Relaxed structures from a DFT study of a vacancy of Se beside a vacancy of Se across the layer in free-standing monolayer 1T-ZrSe2

They can include metastable forms and reference structures, such as a clean host or a free molecule. Learned potentials proposed many of the starting structures, and made any amorphous part.

A slab (Se70Zr36, charge +2, net moment 2 μB), relaxed in rev-vdW-DF2:
106
Lattice="22.6628 0 0 -11.3314 19.6266 0 0 0 19" pbc="T T F"
Se 18.742 4.446 7.842
Se -0.007 10.892 7.814
Se 5.692 14.139 7.845
Se -1.91 14.16 7.815
Se 1.895 14.168 7.79
Se -3.786 17.455 7.846
Se 0 17.472 7.814
Se 3.777 17.457 7.806
Se 13.212 1.147 7.886
Se 16.986 1.138 7.871
Se 9.457 1.156 7.885
Se 3.914 4.486 7.889
Se -1.926 7.611 7.886
Se 1.919 7.634 7.887
Se 5.759 7.658 7.912
Se -3.826 10.879 7.889
Se 3.818 10.892 7.852
Se 7.608 10.869 7.912
Se -5.712 14.13 7.88
Se 9.464 14.076 7.897
Se 11.289 17.259 7.855
Se 7.56 17.415 7.865
Se 5.625 1.094 7.986
Se 20.951 1.112 8.049
Se 7.569 4.382 7.985
Se 11.327 4.393 7.98
Se 15.086 4.396 7.977
Se 9.472 7.627 8.005
Se 13.216 7.634 8.015
Se 16.96 7.634 7.98
Se 11.35 10.879 8
Se 15.081 10.891 7.977
Se 13.211 14.151 7.969
Se -7.57 17.489 7.976
Se 0.086 4.182 8.082
Zr 20.473 3.44 9.33
Zr -0.03 6.663 9.435
Zr -1.885 9.863 9.421
Zr 1.898 9.874 9.406
Zr -3.747 13.061 9.437
Zr 0.015 13.097 9.381
Zr 3.766 13.089 9.406
Zr -5.595 16.244 9.414
Zr -1.854 16.335 9.379
Zr 1.883 16.334 9.378
Zr 5.615 16.315 9.393
Zr -3.642 19.621 9.422
Zr 0.036 19.611 9.438
Zr 3.733 19.597 9.413
Zr 7.428 19.591 9.408
Zr 2.173 3.755 9.523
Zr 3.908 6.766 9.512
Zr 5.703 9.878 9.504
Zr 7.517 13.02 9.497
Zr 9.312 16.131 9.488
Zr 11.047 19.143 9.476
Zr 5.792 3.307 9.592
Zr 9.487 3.3 9.587
Zr 13.184 3.286 9.562
Zr 16.862 3.276 9.578
Zr 7.605 6.582 9.607
Zr 11.337 6.563 9.622
Zr 15.074 6.563 9.62
Zr 18.815 6.654 9.585
Zr 9.454 9.808 9.594
Zr 13.205 9.801 9.618
Zr 16.967 9.837 9.562
Zr 11.322 13.024 9.594
Zr 15.105 13.034 9.578
Zr 13.25 16.234 9.565
Zr -7.253 19.457 9.67
Se -9.529 18.715 10.918
Se 3.601 2.159 10.951
Se 18.927 2.178 11.014
Se -1.873 5.408 11.023
Se 0.008 8.747 11.031
Se -1.862 12.007 11.023
Se 1.87 12.019 11
Se -3.74 15.263 11.019
Se 0.003 15.263 10.984
Se 3.748 15.271 10.995
Se -1.866 18.502 11.022
Se 1.892 18.505 11.019
Se 5.65 18.516 11.015
Se 7.565 2.132 11.129
Se 11.339 2.124 11.114
Se 15.094 2.115 11.114
Se 5.66 5.483 11.135
Se 1.931 5.639 11.145
Se -3.731 8.768 11.119
Se 3.755 8.821 11.104
Se -5.617 12.019 11.111
Se 5.612 12.028 11.089
Se 9.402 12.006 11.148
Se 7.461 15.24 11.089
Se -7.517 15.287 11.114
Se 11.301 15.264 11.113
Se 9.306 18.412 11.111
Se 9.443 5.441 11.194
Se 13.22 5.425 11.186
Se 17.006 5.443 11.153
Se 11.325 8.729 11.21
Se 15.131 8.738 11.185
Se 7.528 8.758 11.155
Se 13.227 12.006 11.186
Se -5.522 18.451 11.157

A slab (Se70Zr36, charge +1, net moment 3 μB), relaxed in rev-vdW-DF2:
106
Lattice="22.6628 0 0 -11.3314 19.6266 0 0 0 19" pbc="T T F"
Se 18.737 4.446 7.822
Se -0.012 10.901 7.809
Se 3.82 10.897 7.841
Se 5.693 14.139 7.839
Se -1.915 14.165 7.818
Se 1.89 14.172 7.792
Se -0.006 17.471 7.818
Se 3.772 17.456 7.807
Se 9.451 1.15 7.894
Se 13.208 1.142 7.877
Se 16.983 1.134 7.862
Se 3.922 4.485 7.879
Se -1.933 7.622 7.864
Se 1.925 7.64 7.867
Se 5.761 7.661 7.907
Se -3.829 10.887 7.88
Se 7.607 10.872 7.913
Se -5.715 14.136 7.896
Se 9.466 14.077 7.908
Se 11.296 17.258 7.882
Se 7.566 17.408 7.866
Se -3.791 17.453 7.868
Se 5.623 1.086 7.998
Se 7.567 4.379 7.982
Se 11.321 4.391 7.975
Se 15.078 4.395 7.957
Se 9.469 7.629 7.995
Se 13.208 7.639 8.007
Se 16.952 7.641 7.957
Se 11.347 10.883 7.997
Se 15.077 10.897 7.977
Se 13.21 14.155 7.985
Se -7.575 17.483 8.001
Se 20.965 1.104 8.054
Se 0.083 4.186 8.057
Zr 20.47 3.445 9.314
Zr -0.033 6.674 9.405
Zr -1.89 9.867 9.416
Zr 1.898 9.882 9.395
Zr -3.746 13.059 9.447
Zr 0.013 13.097 9.383
Zr 3.763 13.091 9.404
Zr -5.587 16.239 9.443
Zr -1.849 16.331 9.398
Zr 1.882 16.335 9.381
Zr 5.609 16.311 9.393
Zr -3.637 19.616 9.442
Zr 0.036 19.612 9.446
Zr 3.728 19.599 9.413
Zr 7.422 19.587 9.401
Zr 2.169 3.756 9.5
Zr 3.907 6.767 9.5
Zr 5.702 9.876 9.5
Zr 7.515 13.017 9.5
Zr 9.311 16.128 9.5
Zr 11.049 19.14 9.5
Zr 5.796 3.308 9.595
Zr 9.49 3.297 9.584
Zr 13.183 3.285 9.554
Zr 16.857 3.281 9.558
Zr 7.609 6.584 9.605
Zr 11.335 6.56 9.617
Zr 15.068 6.564 9.602
Zr 18.806 6.657 9.558
Zr 9.455 9.805 9.596
Zr 13.205 9.798 9.619
Zr 16.966 9.837 9.555
Zr 11.321 13.013 9.607
Zr 15.11 13.028 9.587
Zr 13.252 16.221 9.6
Zr -7.251 19.45 9.687
Se 3.586 2.165 10.944
Se -9.527 18.711 10.945
Se 18.928 2.182 11.001
Se -1.87 5.412 11.002
Se 0.009 8.742 11.018
Se -1.857 12 11.026
Se 1.872 12.014 11.005
Se -3.732 15.255 11.044
Se 0.012 15.258 10.993
Se 3.751 15.268 11.003
Se -1.858 18.501 11.043
Se 1.899 18.505 11.023
Se 5.653 18.517 11.015
Se 7.567 2.137 11.136
Se 11.343 2.128 11.121
Se 15.099 2.118 11.105
Se 17.01 5.443 11.132
Se 5.655 5.487 11.133
Se 1.924 5.637 11.12
Se -3.73 8.76 11.107
Se 3.755 8.819 11.093
Se -5.615 12.009 11.124
Se 5.612 12.024 11.086
Se 7.457 15.236 11.092
Se -7.51 15.275 11.138
Se 11.293 15.256 11.134
Se 9.296 18.411 11.119
Se 9.447 5.44 11.191
Se 13.224 5.425 11.183
Se 11.329 8.723 11.208
Se 15.133 8.73 11.183
Se 7.527 8.757 11.159
Se 9.398 11.999 11.16
Se 13.231 11.994 11.193
Se -5.518 18.45 11.179

A slab (Se70Zr36, net moment 4 μB), relaxed in r2SCAN+rVV10:
106
Lattice="22.7573 0 0 -11.3786 19.7084 0 0 0 19" pbc="T T F"
Se 18.818 4.464 7.794
Se 9.481 1.127 7.928
Se 13.265 1.129 7.905
Se 17.05 1.13 7.87
Se 3.842 4.377 7.929
Se 15.134 4.412 7.94
Se 1.923 7.648 7.882
Se -1.935 7.663 7.871
Se 5.726 7.655 7.935
Se 17.021 7.681 7.94
Se -3.827 10.941 7.906
Se -0.005 10.942 7.858
Se 3.822 10.936 7.882
Se 7.613 10.934 7.934
Se -5.717 14.219 7.929
Se -1.905 14.223 7.875
Se 1.904 14.23 7.853
Se 5.715 14.215 7.882
Se 9.509 14.207 7.935
Se -3.794 17.519 7.926
Se 0.005 17.531 7.875
Se 3.797 17.527 7.857
Se 7.614 17.503 7.881
Se 11.404 17.475 7.926
Se 5.637 1.062 8.045
Se 20.994 1.116 7.973
Se 0.049 4.254 7.975
Se 7.568 4.374 8
Se 11.357 4.4 7.968
Se 9.478 7.661 7.99
Se 13.251 7.679 7.985
Se 11.379 10.955 7.99
Se 15.143 10.958 7.968
Se 13.271 14.252 7.999
Se -7.584 17.58 8.045
Zr 20.588 3.442 9.241
Zr 18.893 0.001 9.394
Zr -0.037 6.631 9.395
Zr -1.893 9.88 9.437
Zr 1.897 9.881 9.419
Zr 0.017 13.142 9.428
Zr 3.79 13.141 9.433
Zr -1.858 16.401 9.443
Zr 1.903 16.408 9.427
Zr 5.667 16.41 9.419
Zr 3.772 19.692 9.436
Zr 13.235 3.297 9.525
Zr 16.944 3.298 9.511
Zr 2.051 3.551 9.5
Zr 3.861 6.687 9.499
Zr 18.891 6.67 9.511
Zr 5.708 9.886 9.499
Zr 17.037 9.883 9.526
Zr -3.762 13.111 9.473
Zr 7.567 13.106 9.499
Zr -5.617 16.324 9.489
Zr 9.414 16.305 9.5
Zr 11.224 19.44 9.496
Zr -3.669 19.695 9.488
Zr 0.04 19.696 9.472
Zr 5.761 3.284 9.606
Zr 9.503 3.301 9.562
Zr 7.608 6.583 9.58
Zr 11.372 6.585 9.571
Zr 15.133 6.592 9.555
Zr 9.486 9.852 9.565
Zr 13.258 9.852 9.571
Zr 11.378 13.112 9.579
Zr 15.168 13.113 9.562
Zr -9.445 16.362 9.604
Zr -7.314 19.552 9.761
Se 3.66 2.17 11.027
Se 19.016 2.222 10.955
Se -1.899 5.414 10.956
Se 0.005 8.741 11
Se -1.868 12.035 11.031
Se 1.896 12.038 11.008
Se 0.025 15.315 11.013
Se 3.798 15.332 11.008
Se 1.919 18.593 11.03
Se 5.708 18.619 10.999
Se -9.533 18.739 11.024
Se 7.605 2.155 11.128
Se 11.389 2.156 11.093
Se 15.172 2.158 11.07
Se 1.871 5.516 11.071
Se 5.662 5.49 11.118
Se 9.479 5.466 11.141
Se 13.27 5.462 11.123
Se 17.069 5.474 11.073
Se -3.765 8.774 11.07
Se 3.766 8.786 11.063
Se 7.56 8.778 11.117
Se 11.372 8.763 11.145
Se 15.18 8.77 11.123
Se -5.655 12.052 11.093
Se 5.662 12.06 11.064
Se 9.453 12.057 11.116
Se 13.28 12.052 11.141
Se -7.547 15.33 11.129
Se -3.746 15.312 11.059
Se 7.549 15.338 11.064
Se 11.352 15.345 11.117
Se -1.859 18.581 11.058
Se 9.434 18.615 11.07
Se -5.543 18.529 11.206

A slab (Se70Zr36, net moment 4 μB), relaxed in rev-vdW-DF2:
106
Lattice="22.6628 0 0 -11.3314 19.6266 0 0 0 19" pbc="T T F"
Se 18.742 4.444 7.836
Se -0.01 10.898 7.823
Se 3.814 10.901 7.849
Se 5.687 14.143 7.849
Se -1.908 14.164 7.815
Se 1.893 14.172 7.804
Se 0 17.467 7.815
Se 3.777 17.456 7.822
Se 9.457 1.147 7.883
Se 13.214 1.138 7.877
Se 16.986 1.13 7.877
Se 3.924 4.491 7.867
Se -1.928 7.621 7.878
Se 1.918 7.643 7.88
Se 5.761 7.662 7.896
Se -3.822 10.884 7.878
Se 7.607 10.873 7.906
Se -5.708 14.134 7.884
Se 9.464 14.077 7.896
Se 11.291 17.251 7.864
Se -3.786 17.45 7.861
Se 7.559 17.414 7.88
Se 5.623 1.087 7.982
Se 7.574 4.38 7.967
Se 11.329 4.389 7.964
Se 15.087 4.391 7.955
Se 9.475 7.627 7.983
Se 13.216 7.634 7.999
Se 16.96 7.636 7.955
Se 11.351 10.878 7.983
Se 15.083 10.891 7.965
Se 13.214 14.147 7.966
Se -7.573 17.483 7.983
Se 20.957 1.107 8.069
Se 0.077 4.194 8.071
Zr 20.471 3.445 9.333
Zr -0.032 6.677 9.43
Zr -1.896 9.873 9.423
Zr 1.902 9.885 9.414
Zr -3.749 13.061 9.448
Zr 0.004 13.103 9.388
Zr 3.764 13.091 9.424
Zr -5.587 16.237 9.436
Zr -1.854 16.335 9.399
Zr 1.874 16.342 9.388
Zr 5.61 16.307 9.414
Zr -3.635 19.616 9.435
Zr 0.034 19.613 9.448
Zr 3.721 19.603 9.423
Zr 7.421 19.586 9.429
Zr 2.176 3.768 9.501
Zr 3.909 6.772 9.5
Zr 5.703 9.878 9.5
Zr 7.516 13.018 9.5
Zr 9.31 16.125 9.501
Zr 11.043 19.127 9.497
Zr 5.799 3.311 9.573
Zr 9.498 3.294 9.577
Zr 13.184 3.284 9.552
Zr 16.853 3.281 9.565
Zr 7.61 6.59 9.587
Zr 11.345 6.555 9.612
Zr 15.072 6.563 9.601
Zr 18.805 6.661 9.565
Zr 9.455 9.806 9.576
Zr 13.215 9.794 9.612
Zr 16.967 9.837 9.553
Zr 11.317 13.011 9.586
Zr 15.115 13.024 9.577
Zr 13.251 16.219 9.571
Zr -7.253 19.452 9.671
Se 3.593 2.165 10.933
Se -9.523 18.703 10.929
Se 18.925 2.183 11.02
Se -1.872 5.415 11.02
Se 0.006 8.75 11.034
Se -1.864 12.006 11.036
Se 1.868 12.02 11.017
Se -3.741 15.261 11.045
Se 0.003 15.263 11.001
Se 3.744 15.27 11.017
Se -1.868 18.506 11.045
Se 1.89 18.508 11.035
Se 5.645 18.517 11.033
Se 7.565 2.141 11.124
Se 11.336 2.132 11.122
Se 15.093 2.124 11.117
Se 17.004 5.447 11.14
Se 5.66 5.484 11.121
Se 1.928 5.644 11.135
Se -3.736 8.764 11.117
Se 3.755 8.82 11.104
Se -5.622 12.013 11.123
Se 5.612 12.025 11.094
Se 7.458 15.234 11.104
Se -7.516 15.276 11.124
Se 11.301 15.253 11.121
Se 9.296 18.406 11.134
Se 9.443 5.441 11.178
Se 13.219 5.43 11.185
Se 11.326 8.725 11.196
Se 15.127 8.733 11.186
Se 7.533 8.754 11.151
Se 9.405 11.996 11.151
Se 13.229 11.999 11.178
Se -5.524 18.454 11.166
